Relaxed structures: Ni(111) on NaF(001) (rock salt structure)

The metal film is strained to fit the substrate, and the learned potential PET-MAD placed it. DFT then relaxed the substrate's upper half and the film's two nearest planes, with the rest of the film rigid.

The interface (24 F, 24 Na and 48 Ni atoms), relaxed in r2SCAN+rVV10:
96
Lattice="3.2319 6.4639 0 -6.4639 6.4639 0 0 0 26.7374" pbc="T T F"
Na 0.001 3.228 5.533
F -1.614 4.845 5.5
F 1.618 4.845 5.5
Na -3.231 6.46 5.533
Na 0.001 6.46 5.533
F -4.846 8.077 5.5
F -1.614 8.077 5.5
F 1.618 8.077 5.5
Na -3.231 9.692 5.533
Na 0.001 9.692 5.533
F -1.614 11.309 5.5
Na -3.231 12.924 5.533
F 0 0 7.819
Na -1.616 1.616 7.819
F -3.232 3.232 7.819
F 0 3.232 7.819
Na -4.848 4.848 7.819
Na -1.616 4.848 7.819
Na 1.616 4.848 7.819
F -3.232 6.464 7.819
F 0 6.464 7.819
Na -4.848 8.08 7.819
Na -1.616 8.08 7.819
F -3.232 9.696 7.819
Na -0.005 3.235 10.105
F -1.621 4.845 10.099
F 1.631 4.863 10.132
Na -3.234 6.458 10.106
Na -0.009 6.461 10.108
Na 3.225 6.457 10.067
F -4.878 8.054 10.135
F -1.62 8.074 10.1
F 1.633 8.05 10.133
Na -3.239 9.681 10.102
Na -0.005 9.692 10.103
F -1.645 11.331 10.128
F -0.019 3.2 12.348
F -3.236 9.706 12.339
F -0.007 9.691 12.347
Na -1.626 4.842 12.395
Na 1.573 4.799 12.434
F 0.017 6.448 12.379
F -3.271 6.456 12.368
Na -4.827 8.1 12.442
Na -1.628 8.07 12.399
Na 1.575 8.098 12.438
Na -1.599 11.27 12.43
F 3.207 6.422 12.958
Ni 3.147 6.293 15.052
Ni -2.776 4.117 15.325
Ni -0.341 4.116 15.324
Ni -4.106 6.277 15.294
Ni -1.702 6.282 15.327
Ni 0.702 6.294 15.282
Ni -3.04 8.433 15.34
Ni -0.616 8.435 15.348
Ni -1.962 10.57 15.349
Ni -1.431 1.983 15.369
Ni -5.463 8.447 15.362
Ni -4.376 10.571 15.351
Ni -5.36 5.546 17.244
Ni 1.934 5.54 17.247
Ni -0.216 1.192 17.266
Ni -1.573 3.38 17.312
Ni 0.852 3.379 17.32
Ni -2.923 5.53 17.295
Ni -0.491 5.527 17.291
Ni -4.262 7.684 17.304
Ni -1.836 7.686 17.306
Ni 0.594 7.68 17.308
Ni -3.186 9.843 17.323
Ni -0.767 9.845 17.316
Ni -0.364 2.635 19.284
Ni -4.135 4.789 19.284
Ni -1.711 4.789 19.284
Ni 0.713 4.789 19.284
Ni -5.482 6.944 19.284
Ni -3.058 6.944 19.284
Ni -0.634 6.944 19.284
Ni 1.79 6.944 19.284
Ni -4.404 9.099 19.284
Ni -1.98 9.099 19.284
Ni 0.444 9.099 19.284
Ni -3.327 11.253 19.284
Ni -1.532 1.917 21.285
Ni 0.892 1.917 21.285
Ni -2.878 4.071 21.285
Ni -0.454 4.071 21.285
Ni 1.97 4.071 21.285
Ni -4.225 6.226 21.285
Ni -1.801 6.226 21.285
Ni 0.623 6.226 21.285
Ni 3.047 6.226 21.285
Ni -3.147 8.38 21.285
Ni -0.724 8.38 21.285
Ni -2.07 10.535 21.285

The substrate's slab alone (24 F and 24 Na atoms), relaxed in r2SCAN+rVV10:
48
Lattice="3.2319 6.4639 0 -6.4639 6.4639 0 0 0 26.7374" pbc="T T F"
Na 0.001 3.228 5.533
F -1.614 4.845 5.5
F 1.618 4.845 5.5
Na -3.231 6.46 5.533
Na 0.001 6.46 5.533
F -4.846 8.077 5.5
F -1.614 8.077 5.5
F 1.618 8.077 5.5
Na -3.231 9.692 5.533
Na 0.001 9.692 5.533
F -1.614 11.309 5.5
Na -3.231 12.924 5.533
F 0 0 7.819
Na -1.616 1.616 7.819
F -3.232 3.232 7.819
F 0 3.232 7.819
Na -4.848 4.848 7.819
Na -1.616 4.848 7.819
Na 1.616 4.848 7.819
F -3.232 6.464 7.819
F 0 6.464 7.819
Na -4.848 8.08 7.819
Na -1.616 8.08 7.819
F -3.232 9.696 7.819
Na 0 0 10.105
F -1.616 1.616 10.105
Na -3.232 3.232 10.105
Na 0 3.232 10.105
F -4.848 4.848 10.105
F -1.616 4.848 10.105
F 1.616 4.848 10.105
Na -3.232 6.464 10.105
Na 0 6.464 10.105
F -4.848 8.08 10.105
F -1.616 8.08 10.105
Na -3.232 9.696 10.105
F 0 0.001 12.426
Na -1.616 1.617 12.388
F -3.232 3.233 12.426
F 0 3.233 12.426
Na -4.848 4.849 12.388
Na -1.616 4.849 12.388
Na 1.616 4.849 12.388
F -3.232 6.465 12.426
F 0 6.465 12.426
Na -4.848 8.081 12.388
Na -1.616 8.081 12.388
F -3.232 9.697 12.426

The strained film alone (48 Ni atoms), relaxed in r2SCAN+rVV10:
48
Lattice="3.2319 6.4639 0 -6.4639 6.4639 0 0 0 26.7374" pbc="T T F"
Ni -1.399 1.853 14.736
Ni -2.746 4.008 14.736
Ni -0.322 4.008 14.736
Ni -4.093 6.162 14.736
Ni -1.669 6.162 14.736
Ni 0.755 6.162 14.736
Ni -5.439 8.317 14.736
Ni -3.015 8.317 14.736
Ni -0.591 8.317 14.736
Ni -4.362 10.471 14.736
Ni -1.938 10.471 14.736
Ni -3.285 12.626 14.736
Ni -0.178 1.119 16.714
Ni -1.525 3.274 16.714
Ni 0.899 3.274 16.714
Ni -5.295 5.428 16.714
Ni -2.872 5.428 16.714
Ni -0.448 5.428 16.714
Ni 1.976 5.428 16.714
Ni -4.218 7.583 16.714
Ni -1.794 7.583 16.714
Ni 0.63 7.583 16.714
Ni -3.141 9.737 16.714
Ni -0.717 9.737 16.714
Ni -0.309 2.538 18.7
Ni -4.079 4.693 18.7
Ni -1.656 4.693 18.7
Ni 0.768 4.693 18.7
Ni -5.426 6.848 18.7
Ni -3.002 6.848 18.7
Ni -0.578 6.848 18.7
Ni 1.846 6.848 18.7
Ni -4.349 9.002 18.7
Ni -1.925 9.002 18.7
Ni 0.499 9.002 18.7
Ni -3.272 11.157 18.7
Ni -1.476 1.82 20.701
Ni -2.823 3.975 20.701
Ni -0.399 3.975 20.701
Ni -4.169 6.129 20.701
Ni -1.745 6.129 20.701
Ni 0.679 6.129 20.701
Ni -5.516 8.284 20.701
Ni -3.092 8.284 20.701
Ni -0.668 8.284 20.701
Ni -4.439 10.439 20.701
Ni -2.015 10.439 20.701
Ni -3.361 12.593 20.701
